Relaxed structures: Ia-3 Y2O3(110) on Fd-3m C(100)

1 cell of Y2O3(110) on 12 of C(100), with [1-11] along [01-5]; the film is strained by +0.9% and −4.9% in the plane and +2.2% along its normal. The learned potential PET-MAD placed the film on the substrate, for up to three pairs of terminations. DFT then relaxed up to 6 Å on each side of the interface, with the rest of the substrate held and the rest of the film rigid, and the same atoms of each slab alone.

The interface (192 C, 24 H, 60 O and 40 Y atoms), relaxed in r2SCAN+rVV10:
316
Lattice="5.0329 7.5494 0 -5.0329 7.5494 0 0 0 48" pbc="T T F"
H -0.246 1.26 7.299
H -0.246 3.776 7.299
H 2.271 3.776 7.299
H -2.762 6.292 7.299
H -0.246 6.293 7.299
H 2.271 6.293 7.299
H -2.762 8.809 7.299
H -0.246 8.809 7.299
H 2.271 8.809 7.299
H -0.246 11.325 7.299
H 2.271 11.325 7.299
H -0.246 13.842 7.299
H -1.362 3.772 8.064
H 1.155 3.772 8.064
H -3.878 6.288 8.064
H -1.362 6.288 8.064
H 1.154 6.288 8.064
H 3.671 6.288 8.064
H -3.878 8.805 8.064
H -1.362 8.805 8.064
H 1.155 8.805 8.064
H 3.671 8.805 8.064
H -1.362 11.321 8.064
H 1.155 11.321 8.064
C 0.148 1.259 8.316
C -2.368 3.775 8.316
C 0.148 3.775 8.316
C -2.368 6.292 8.316
C 0.149 6.292 8.316
C 2.665 6.292 8.316
C -2.368 8.808 8.316
C 0.149 8.808 8.316
C 2.665 8.808 8.316
C -2.368 11.325 8.316
C 0.148 11.325 8.316
C 0.148 13.841 8.316
C -0.005 2.517 9.151
C -2.522 5.033 9.151
C -0.005 5.034 9.151
C 2.511 5.034 9.151
C -2.522 7.55 9.151
C -0.005 7.55 9.151
C 2.511 7.55 9.151
C 5.028 7.55 9.151
C -2.522 10.066 9.151
C -0.005 10.066 9.151
C 2.511 10.066 9.151
C -0.005 12.583 9.151
C -1.26 2.517 10.05
C 1.256 2.517 10.05
C -1.26 5.033 10.05
C 1.256 5.033 10.05
C -3.776 7.55 10.05
C -1.26 7.55 10.05
C 1.256 7.55 10.05
C 3.773 7.55 10.05
C -1.26 10.066 10.05
C 1.257 10.066 10.05
C -1.26 12.583 10.05
C 1.256 12.583 10.05
C -1.258 3.774 10.933
C 1.259 3.774 10.933
C -3.774 6.291 10.933
C -1.258 6.291 10.933
C 1.259 6.291 10.933
C 3.775 6.291 10.933
C -3.774 8.807 10.933
C -1.258 8.807 10.933
C 1.259 8.807 10.933
C 3.775 8.807 10.933
C -1.258 11.324 10.933
C 1.259 11.324 10.933
C 0 1.258 11.822
C -2.517 3.774 11.822
C 0 3.774 11.822
C 2.516 3.774 11.822
C -2.517 6.291 11.822
C 0 6.291 11.822
C 2.516 6.291 11.822
C -2.517 8.807 11.822
C 0 8.807 11.822
C 2.516 8.807 11.822
C 0 11.324 11.822
C 0 13.84 11.822
C 0 0 12.707
C 0 2.517 12.707
C -2.517 5.033 12.707
C 0 5.033 12.707
C 2.517 5.033 12.707
C -2.517 7.549 12.707
C 0 7.549 12.707
C 2.516 7.549 12.707
C -2.517 10.066 12.707
C 0 10.066 12.707
C 2.516 10.066 12.707
C 0 12.582 12.707
C -1.258 2.516 13.597
C 1.258 2.517 13.597
C -1.258 5.033 13.597
C 1.258 5.033 13.597
C -3.775 7.549 13.597
C -1.258 7.549 13.597
C 1.258 7.549 13.597
C 3.775 7.549 13.597
C -1.258 10.066 13.597
C 1.258 10.066 13.597
C -1.258 12.582 13.597
C 1.258 12.582 13.597
C -1.258 3.775 14.487
C 1.258 3.775 14.487
C -3.775 6.291 14.487
C -1.258 6.291 14.487
C 1.258 6.291 14.487
C 3.775 6.291 14.487
C -3.775 8.808 14.487
C -1.258 8.808 14.487
C 1.258 8.808 14.487
C 3.775 8.808 14.487
C -1.258 11.324 14.487
C 1.258 11.324 14.487
C 0 1.258 15.376
C -2.516 3.775 15.376
C 0 3.775 15.376
C 2.517 3.775 15.376
C -2.517 6.291 15.376
C 0 6.291 15.376
C 2.517 6.291 15.376
C -2.517 8.808 15.376
C 0 8.808 15.376
C 2.517 8.808 15.376
C 0 11.324 15.376
C 0 13.841 15.376
C 0 0 16.266
C 0 2.517 16.266
C -2.517 5.033 16.266
C 0 5.033 16.266
C 2.517 5.033 16.266
C -2.517 7.549 16.266
C 0 7.549 16.266
C 2.516 7.549 16.266
C -2.517 10.066 16.266
C 0 10.066 16.266
C 2.516 10.066 16.266
C 0 12.582 16.266
C -1.258 2.516 17.156
C 1.258 2.517 17.156
C -1.258 5.033 17.156
C 1.258 5.033 17.156
C -3.775 7.549 17.156
C -1.258 7.549 17.156
C 1.258 7.549 17.156
C 3.775 7.549 17.156
C -1.258 10.066 17.156
C 1.258 10.066 17.156
C -1.258 12.582 17.156
C 1.258 12.582 17.156
C -1.244 3.774 18.04
C -3.787 6.295 18.045
C -1.247 6.292 18.043
C 1.25 6.289 18.046
C 3.79 6.29 18.043
C -3.786 8.813 18.047
C -1.254 8.814 18.048
C 1.244 8.805 18.037
C 3.788 8.809 18.04
C -1.251 11.318 18.05
C 1.243 11.324 18.04
C 1.252 3.769 18.054
C -2.515 3.775 18.864
C -2.518 6.299 18.878
C 2.528 6.279 18.881
C -2.526 8.822 18.891
C 2.515 8.803 18.864
C -2.511 11.314 18.903
C 0.001 1.261 18.999
C 0.002 3.776 19.002
C 0.002 6.291 18.995
C -0.003 8.809 18.99
C -0.005 11.326 18.995
C -0.001 13.842 19
C -2.51 5.034 19.7
C 2.527 5.017 19.732
C 2.501 7.544 19.703
C -2.521 7.575 19.716
C 2.508 10.062 19.691
C -2.515 10.061 19.785
C 0 0.007 19.933
C 0.004 2.518 19.945
C 0.011 5.032 19.934
C -0.002 7.549 19.924
C -0.003 10.064 19.924
C -0.003 12.584 19.936
C -1.355 2.513 20.732
C -1.354 5.026 20.733
C 1.382 5.029 20.728
C 1.348 7.55 20.73
C -3.689 7.564 20.73
C -1.36 7.552 20.716
C 1.346 10.064 20.711
C 1.338 12.583 20.738
C 1.35 2.528 20.803
C 3.689 7.55 20.757
C -1.335 10.06 20.772
C -1.33 12.563 20.762
C -3.245 6.292 21.422
C 3.186 8.805 21.389
C 1.79 11.329 21.425
C -1.793 3.771 21.477
C -1.805 6.294 21.467
C 1.773 6.292 21.495
C 3.261 6.287 21.479
C 1.746 8.814 21.499
C 1.781 3.832 21.625
C -3.34 8.793 21.596
C -1.695 8.759 21.592
C -1.639 11.316 21.615
O 1.232 4.096 22.911
O -1.203 8.582 22.928
O -3.886 8.713 22.883
Y -0.05 6.354 23.179
Y 0.136 10.464 23.334
Y -0.475 2.84 23.528
O 0.73 12.423 23.634
Y -0.132 14.346 23.63
O 3.627 8.539 23.892
O -1.106 4.824 24.179
Y -2.627 8.805 24.928
O 0.839 6.734 25.087
O -1.342 10.627 25.113
Y 2.114 4.654 25.189
O 1.456 10.174 25.18
Y -2.937 4.802 25.337
O 0.845 2.717 25.392
O 3.612 6.217 25.437
O -3.711 6.952 25.385
Y 2.442 8.221 25.605
O -1.578 8.366 26.897
Y -0.091 10.159 26.939
O -1.388 4.806 26.991
Y -0.102 6.596 27.182
O 3.999 8.643 27.168
Y -0.094 14.175 27.205
O 1.438 4.839 27.327
O 0.852 12.155 27.281
Y -0.076 3.073 27.443
O 1.179 8.415 27.541
Y -2.604 4.974 28.857
O 3.497 6.4 28.97
O -3.815 6.932 29.018
O -1.014 10.476 28.972
Y -2.262 8.512 29.108
Y 2.756 8.509 29.108
O 1.22 2.542 29.198
O -1.54 3.067 29.248
O -1.021 6.543 29.243
Y 2.432 4.495 29.36
O 1.215 8.583 30.709
O 1.387 12.144 30.797
Y -0.075 13.94 30.777
O 0.863 4.869 30.949
Y -0.086 2.846 31.02
Y -0.085 10.396 31.021
O 3.998 8.371 31.09
O -1.558 8.645 31.245
Y -0.095 6.851 31.263
O -1.388 12.206 31.331
Y 2.43 8.745 32.681
O 1.368 2.625 32.793
O -1.391 3.149 32.842
O -4.186 6.699 32.797
Y -2.94 4.73 32.934
Y 2.106 4.732 32.932
O -1.39 6.309 33.023
O 1.363 6.841 33.071
O 0.844 10.312 33.07
Y -2.6 8.269 33.183
O -1.39 12.358 34.534
Y -0.093 2.614 34.6
O 3.472 8.372 34.62
Y -0.086 6.622 34.845
O -1.039 8.646 34.774
Y -0.085 14.171 34.845
O 0.864 4.596 34.916
Y -0.079 10.628 35.088
O 1.388 12.421 35.069
O -3.816 8.432 35.154
Y 2.443 4.969 36.515
O -1.021 2.931 36.619
O -1.559 6.404 36.605
O 1.218 6.93 36.666
Y 2.772 8.501 36.738
Y -2.284 8.526 36.756
O 1.226 10.09 36.831
O 4.047 6.535 36.916
O -1.529 10.616 36.891
Y -2.605 4.484 36.972
O 1.359 4.602 38.427
Y -0.104 6.412 38.423
O -3.826 8.631 38.389
O 0.885 12.407 38.624
Y -0.122 2.847 38.715
O -1.048 8.377 38.716
Y -0.076 10.362 38.737
O 3.42 8.616 38.881
O -1.404 4.672 38.984
Y -0.085 14.392 39.003
Y -2.663 8.836 40.27
O -1.487 10.724 40.312
Y -2.941 4.739 40.425
O 0.812 6.689 40.411
Y 2.068 4.715 40.485
O 1.491 10.197 40.467
O 3.573 6.379 40.627
O -3.419 6.814 40.631
O 0.807 2.831 40.695
Y 2.298 8.156 40.666

The strained slab of Ia-3 Y2O3(110) alone (60 O and 40 Y atoms), relaxed in r2SCAN+rVV10:
100
Lattice="5.0329 7.5494 0 -5.0329 7.5494 0 0 0 30.72" pbc="T T F"
O 1.369 4.611 6.629
O -3.848 8.61 6.576
Y -0.049 6.262 6.748
O 0.579 12.412 6.83
Y -0.073 2.801 6.917
O -0.803 8.339 6.869
Y 0.043 10.361 6.995
O 3.484 8.666 7.103
Y -0.069 14.472 7.119
O -1.367 4.691 7.18
Y -2.532 8.699 8.338
O 0.857 6.639 8.63
O 1.395 10.185 8.628
O -1.336 10.641 8.603
Y 2.15 4.703 8.704
Y -2.939 4.766 8.686
O -3.675 6.858 8.844
O 0.882 2.753 8.86
O 3.647 6.325 8.863
Y 2.461 8.246 8.983
O -1.398 4.803 10.332
O -1.559 8.351 10.407
Y -0.091 10.139 10.436
O 4.001 8.645 10.58
Y -0.081 6.598 10.666
O 0.856 12.142 10.715
Y -0.075 14.171 10.657
Y -0.067 3.072 10.879
O 1.41 4.845 10.859
O 1.216 8.423 10.961
Y -2.603 4.962 12.307
O 3.498 6.388 12.419
O -1.013 10.464 12.421
O -3.814 6.92 12.467
O 1.221 2.53 12.648
Y -2.261 8.5 12.557
Y 2.757 8.498 12.557
O -1.539 3.055 12.697
O -1.02 6.532 12.693
Y 2.433 4.483 12.809
O 1.217 8.571 14.158
O 1.389 12.132 14.246
Y -0.074 13.928 14.227
O 0.864 4.857 14.399
Y -0.085 2.834 14.469
O 4 8.359 14.539
Y -0.083 10.384 14.471
Y -0.094 6.839 14.712
O -1.557 8.633 14.695
O -1.386 12.194 14.781
Y 2.431 8.733 16.13
O 1.369 2.613 16.242
O -4.184 6.687 16.247
O -1.389 3.137 16.291
Y -2.939 4.718 16.383
Y 2.107 4.72 16.382
O -1.389 6.297 16.472
O 1.365 6.829 16.52
O 0.846 10.3 16.519
Y -2.599 8.257 16.633
Y -0.091 2.602 18.049
O -1.388 12.346 17.984
O 3.473 8.36 18.07
O -1.037 8.634 18.223
Y -0.085 6.61 18.294
Y -0.084 14.159 18.294
O 0.866 4.583 18.365
Y -0.078 10.616 18.538
O 1.389 12.409 18.519
O -3.814 8.42 18.604
Y 2.444 4.957 19.964
O -1.02 2.919 20.069
O -1.557 6.392 20.054
O 1.22 6.918 20.116
Y -2.283 8.514 20.205
Y 2.773 8.489 20.187
O 1.228 10.078 20.28
O -1.528 10.604 20.341
Y -2.603 4.472 20.421
O 4.049 6.524 20.365
O -3.824 8.619 21.839
O 1.361 4.59 21.877
Y -0.102 6.4 21.872
O 0.886 12.395 22.074
Y -0.12 2.835 22.164
O -1.046 8.364 22.165
Y -0.074 10.35 22.186
O 3.422 8.604 22.33
O -1.402 4.66 22.433
Y -0.084 14.38 22.453
Y -2.662 8.825 23.719
O -1.486 10.712 23.761
Y -2.939 4.727 23.875
Y 2.07 4.703 23.934
O 0.814 6.677 23.861
O 1.493 10.185 23.916
O 0.809 2.819 24.144
O 3.574 6.367 24.076
O -3.417 6.802 24.08
Y 2.299 8.144 24.115

The interface (192 C, 24 H, 60 O and 40 Y atoms), relaxed in r2SCAN+rVV10:
316
Lattice="5.0329 7.5494 0 -5.0329 7.5494 0 0 0 48" pbc="T T F"
H -0.246 1.26 7.249
H -0.246 3.776 7.249
H 2.271 3.776 7.249
H -2.762 6.292 7.249
H -0.246 6.293 7.249
H 2.271 6.293 7.249
H -2.762 8.809 7.249
H -0.246 8.809 7.249
H 2.271 8.809 7.249
H -0.246 11.325 7.249
H 2.271 11.325 7.249
H -0.246 13.842 7.249
H -1.362 3.772 8.014
H 1.155 3.772 8.014
H -3.878 6.288 8.014
H -1.362 6.288 8.014
H 1.154 6.288 8.014
H 3.671 6.288 8.014
H -3.878 8.805 8.014
H -1.362 8.805 8.014
H 1.155 8.805 8.014
H 3.671 8.805 8.014
H -1.362 11.321 8.014
H 1.155 11.321 8.014
C 0.148 1.259 8.266
C -2.368 3.775 8.266
C 0.148 3.775 8.266
C -2.368 6.292 8.266
C 0.149 6.292 8.266
C 2.665 6.292 8.266
C -2.368 8.808 8.266
C 0.149 8.808 8.266
C 2.665 8.808 8.266
C -2.368 11.325 8.266
C 0.148 11.325 8.266
C 0.148 13.841 8.266
C -0.005 2.517 9.101
C -2.522 5.033 9.101
C -0.005 5.034 9.101
C 2.511 5.034 9.101
C -2.522 7.55 9.101
C -0.005 7.55 9.101
C 2.511 7.55 9.101
C 5.028 7.55 9.101
C -2.522 10.066 9.101
C -0.005 10.066 9.101
C 2.511 10.066 9.101
C -0.005 12.583 9.101
C -1.26 2.517 10
C 1.256 2.517 10
C -1.26 5.033 10
C 1.256 5.033 10
C -3.776 7.55 10
C -1.26 7.55 10
C 1.256 7.55 10
C 3.773 7.55 10
C -1.26 10.066 10
C 1.257 10.066 10
C -1.26 12.583 10
C 1.256 12.583 10
C -1.258 3.774 10.883
C 1.259 3.774 10.883
C -3.774 6.291 10.883
C -1.258 6.291 10.883
C 1.259 6.291 10.883
C 3.775 6.291 10.883
C -3.774 8.807 10.883
C -1.258 8.807 10.883
C 1.259 8.807 10.883
C 3.775 8.807 10.883
C -1.258 11.324 10.883
C 1.259 11.324 10.883
C 0 1.258 11.772
C -2.517 3.774 11.772
C 0 3.774 11.772
C 2.516 3.774 11.772
C -2.517 6.291 11.772
C 0 6.291 11.772
C 2.516 6.291 11.772
C -2.517 8.807 11.772
C 0 8.807 11.772
C 2.516 8.807 11.772
C 0 11.324 11.772
C 0 13.84 11.772
C 0 0 12.657
C 0 2.517 12.657
C -2.517 5.033 12.657
C 0 5.033 12.657
C 2.517 5.033 12.657
C -2.517 7.549 12.657
C 0 7.549 12.657
C 2.516 7.549 12.657
C -2.517 10.066 12.657
C 0 10.066 12.657
C 2.516 10.066 12.657
C 0 12.582 12.657
C -1.258 2.516 13.547
C 1.258 2.517 13.547
C -1.258 5.033 13.547
C 1.258 5.033 13.547
C -3.775 7.549 13.547
C -1.258 7.549 13.547
C 1.258 7.549 13.547
C 3.775 7.549 13.547
C -1.258 10.066 13.547
C 1.258 10.066 13.547
C -1.258 12.582 13.547
C 1.258 12.582 13.547
C -1.258 3.775 14.437
C 1.258 3.775 14.437
C -3.775 6.291 14.437
C -1.258 6.291 14.437
C 1.258 6.291 14.437
C 3.775 6.291 14.437
C -3.775 8.808 14.437
C -1.258 8.808 14.437
C 1.258 8.808 14.437
C 3.775 8.808 14.437
C -1.258 11.324 14.437
C 1.258 11.324 14.437
C 0 1.258 15.326
C -2.516 3.775 15.326
C 0 3.775 15.326
C 2.517 3.775 15.326
C -2.517 6.291 15.326
C 0 6.291 15.326
C 2.517 6.291 15.326
C -2.517 8.808 15.326
C 0 8.808 15.326
C 2.517 8.808 15.326
C 0 11.324 15.326
C 0 13.841 15.326
C 0 0 16.216
C 0 2.517 16.216
C -2.517 5.033 16.216
C 0 5.033 16.216
C 2.517 5.033 16.216
C -2.517 7.549 16.216
C 0 7.549 16.216
C 2.516 7.549 16.216
C -2.517 10.066 16.216
C 0 10.066 16.216
C 2.516 10.066 16.216
C 0 12.582 16.216
C -1.258 2.516 17.106
C 1.258 2.517 17.106
C -1.258 5.033 17.106
C 1.258 5.033 17.106
C -3.775 7.549 17.106
C -1.258 7.549 17.106
C 1.258 7.549 17.106
C 3.775 7.549 17.106
C -1.258 10.066 17.106
C 1.258 10.066 17.106
C -1.258 12.582 17.106
C 1.258 12.582 17.106
C -1.27 3.769 17.997
C 1.27 3.769 17.992
C -3.765 6.289 18.001
C -1.268 6.288 17.996
C 1.274 6.289 17.993
C 3.765 6.291 17.995
C -3.764 8.812 17.998
C -1.268 8.81 17.997
C 1.269 8.812 17.997
C 3.765 8.814 18
C -1.272 11.323 17.989
C 1.269 11.326 17.992
C -0.001 1.267 18.84
C 0.005 3.762 18.827
C 0.005 6.282 18.827
C 0.003 8.816 18.836
C -0.004 11.332 18.82
C -0.005 13.841 18.839
C 2.52 6.293 18.942
C -2.516 8.805 18.945
C -2.518 11.319 18.938
C 2.513 11.327 18.948
C -2.517 6.29 18.95
C 2.514 8.814 18.95
C -0.006 0.015 19.666
C 0.007 2.522 19.712
C 0.011 5.004 19.661
C 0.005 7.543 19.657
C -0.001 10.101 19.674
C -0.006 12.567 19.678
C -2.518 5.03 19.882
C 2.521 5.032 19.861
C -2.523 7.549 19.883
C 2.516 7.551 19.879
C -2.515 10.055 19.875
C 2.516 10.082 19.887
C -1.163 2.523 20.704
C 1.183 2.5 20.714
C -1.145 5.022 20.667
C 1.182 5.019 20.652
C -1.165 7.541 20.688
C 1.172 7.543 20.694
C -3.892 7.551 20.671
C 3.853 7.572 20.681
C -1.178 10.089 20.678
C 1.151 10.093 20.703
C -1.185 12.567 20.692
C 1.143 12.573 20.696
C -0.719 6.279 21.417
C 0.76 6.272 21.433
C -0.722 8.804 21.375
C 0.714 8.812 21.395
C 0.729 13.846 21.436
C -0.754 13.856 21.401
C -0.756 3.812 21.533
C 0.872 3.772 21.503
C 4.184 8.807 21.52
C 0.752 1.213 21.55
C -0.873 11.327 21.551
C 0.73 11.35 21.572
O 1.431 3.818 22.802
O -1.144 3.963 22.895
O -3.791 8.563 22.855
O 1.227 11.414 22.919
Y -2.487 5.907 23.096
Y 2.6 9.572 23.126
Y 2.566 5.793 23.229
Y -1.922 9.635 23.404
O -1.421 7.554 23.835
O 1.909 7.733 23.761
Y 0.249 3.674 24.8
O -0.918 13.498 24.783
O -1.168 1.945 24.914
Y -4.655 7.803 24.964
Y 0.257 7.619 25.142
O -0.438 9.783 25.07
O 1.322 5.538 25.196
O -3.214 5.918 25.21
O -3.328 9.676 25.323
Y 0.352 11.775 25.321
Y 2.882 6.107 26.727
O -0.623 4.036 26.845
O -1.17 7.529 26.939
O 4.532 7.693 27.045
O 1.652 8.008 26.956
Y -1.845 9.641 26.992
Y 3.172 9.609 27.021
O 1.639 11.213 27.073
O -1.076 11.752 27.106
Y -2.192 5.611 27.241
O -3.39 9.694 28.591
O 1.815 5.705 28.679
Y 0.352 7.501 28.659
O -3.743 5.979 28.831
Y 0.342 3.957 28.903
Y 0.341 11.505 28.902
O -0.607 9.481 28.972
O -1.131 2.206 29.127
Y -4.701 7.961 29.145
O -0.961 5.766 29.213
Y -2.176 9.855 30.563
O 1.275 7.809 30.679
O 1.795 11.285 30.675
O -0.964 11.809 30.724
Y -2.5 5.842 30.814
Y 2.52 5.84 30.816
O 4.07 7.419 30.905
O 1.271 3.873 30.952
O -3.242 7.951 30.953
Y 2.86 9.38 31.065
O -0.962 5.919 32.416
O -1.134 9.482 32.502
Y 0.335 11.274 32.482
O -0.611 2.207 32.656
Y -4.692 7.732 32.727
Y 0.342 7.731 32.727
O -3.741 5.706 32.798
Y 0.348 4.189 32.97
O 1.815 5.981 32.951
O 1.644 9.543 33.037
Y -2.177 6.084 34.388
O 3.924 7.511 34.501
O -3.388 8.042 34.548
O -0.587 11.586 34.502
Y -1.835 9.622 34.638
Y 3.183 9.62 34.639
O 1.647 3.652 34.729
O -1.113 4.178 34.778
O -0.594 7.654 34.774
Y 2.859 5.605 34.89
O 1.639 9.691 36.23
O -3.197 5.725 36.341
Y -4.672 7.501 36.322
Y 0.353 3.947 36.542
O 1.281 5.975 36.478
Y 0.347 11.52 36.535
O -0.604 1.927 36.612
Y 0.336 7.974 36.758
O -1.136 9.766 36.791
O -0.971 13.315 36.867
Y 2.892 9.865 38.218
O -0.958 4.245 38.335
O -3.729 7.817 38.344
O 1.783 3.711 38.354
Y 2.525 5.799 38.522
Y -2.455 5.866 38.5
O -0.909 7.478 38.596
O 1.824 7.932 38.565
O 1.281 11.47 38.569
Y -2.102 9.424 38.863
O -0.944 13.43 40.032
O -1.123 1.901 40.095
Y 0.356 3.649 40.087
Y 0.475 7.758 40.205
Y -4.674 7.772 40.29
O -0.379 9.779 40.34
O 1.018 5.707 40.374
Y 0.379 11.861 40.461
O -3.226 5.951 40.574
O -3.419 9.518 40.62

The strained slab of Ia-3 Y2O3(110) alone (60 O and 40 Y atoms), relaxed in r2SCAN+rVV10:
100
Lattice="5.0329 7.5494 0 -5.0329 7.5494 0 0 0 30.72" pbc="T T F"
O -3.881 7.816 6.578
Y 2.642 10.036 6.624
O 1.96 3.826 6.652
O -1.124 4.27 6.661
Y -2.626 5.933 6.797
O 1.841 7.997 6.816
Y 2.427 5.903 6.851
O 1.16 11.506 6.858
O -1.147 7.469 6.966
Y -2.316 9.357 7.014
Y 0.259 3.798 8.277
O 3.965 5.976 8.286
O -1.263 2.032 8.397
Y 0.267 7.833 8.54
O 1.229 5.786 8.648
Y -4.818 7.8 8.562
O -0.705 9.818 8.559
O -3.341 6.048 8.853
O -3.482 9.561 8.887
Y 0.231 11.787 8.854
Y 2.767 6.164 10.302
O -0.645 4.113 10.356
O -1.186 7.574 10.379
O 1.57 8.106 10.442
Y -1.94 9.666 10.521
Y 3.111 9.697 10.535
O 1.559 11.266 10.602
O 4.351 7.713 10.65
O -1.217 11.791 10.665
Y -2.25 5.674 10.761
O -3.477 9.761 12.116
O 1.728 5.773 12.204
Y 0.265 7.568 12.184
Y 0.255 4.024 12.428
O -3.83 6.047 12.356
Y 0.254 11.573 12.427
O -0.694 9.549 12.497
Y 0.245 0.48 12.67
O -1.218 2.274 12.652
O -1.048 5.834 12.738
Y -2.263 9.923 14.088
O 1.188 7.877 14.204
O 1.708 11.352 14.2
O -1.05 11.877 14.248
Y -2.587 5.91 14.339
Y 2.433 5.908 14.341
O 3.983 7.487 14.43
O 1.185 3.941 14.477
O -3.329 8.019 14.478
Y 2.773 9.447 14.59
O -1.049 5.987 15.941
O -1.221 9.55 16.027
Y 0.248 11.342 16.007
O -0.698 2.275 16.181
O -3.828 5.774 16.323
Y -4.779 7.8 16.252
Y 0.255 7.799 16.252
Y 0.261 4.257 16.495
O 1.728 6.049 16.476
O 1.558 9.61 16.561
Y -2.264 6.152 17.913
O 3.837 7.579 18.025
O -0.674 11.654 18.027
O -3.475 8.11 18.073
Y -1.922 9.69 18.163
Y 3.096 9.688 18.163
O 1.56 3.72 18.254
O -1.2 4.245 18.303
O -0.681 7.722 18.298
Y 2.772 5.673 18.415
Y -4.759 7.568 19.847
O 1.552 9.759 19.755
O -3.284 5.793 19.866
O 1.194 6.043 20.003
O -0.691 1.995 20.136
Y 0.266 4.014 20.067
Y 0.26 11.588 20.059
Y 0.249 8.042 20.283
O -1.223 9.834 20.316
O -1.058 13.383 20.392
Y 2.805 9.933 21.742
O 1.696 3.779 21.878
O -1.045 4.313 21.86
O -3.816 7.885 21.869
Y -2.542 5.934 22.025
Y 2.438 5.867 22.047
O -0.996 7.546 22.121
O 1.737 7.999 22.09
O 1.194 11.537 22.094
Y -2.189 9.492 22.388
O -1.21 1.968 23.62
Y 0.269 3.717 23.611
O -1.031 13.498 23.557
Y 0.388 7.826 23.729
Y -4.761 7.839 23.815
O 0.931 5.775 23.899
O -0.465 9.847 23.865
Y 0.292 11.928 23.985
O -3.313 6.019 24.099
O -3.506 9.586 24.145
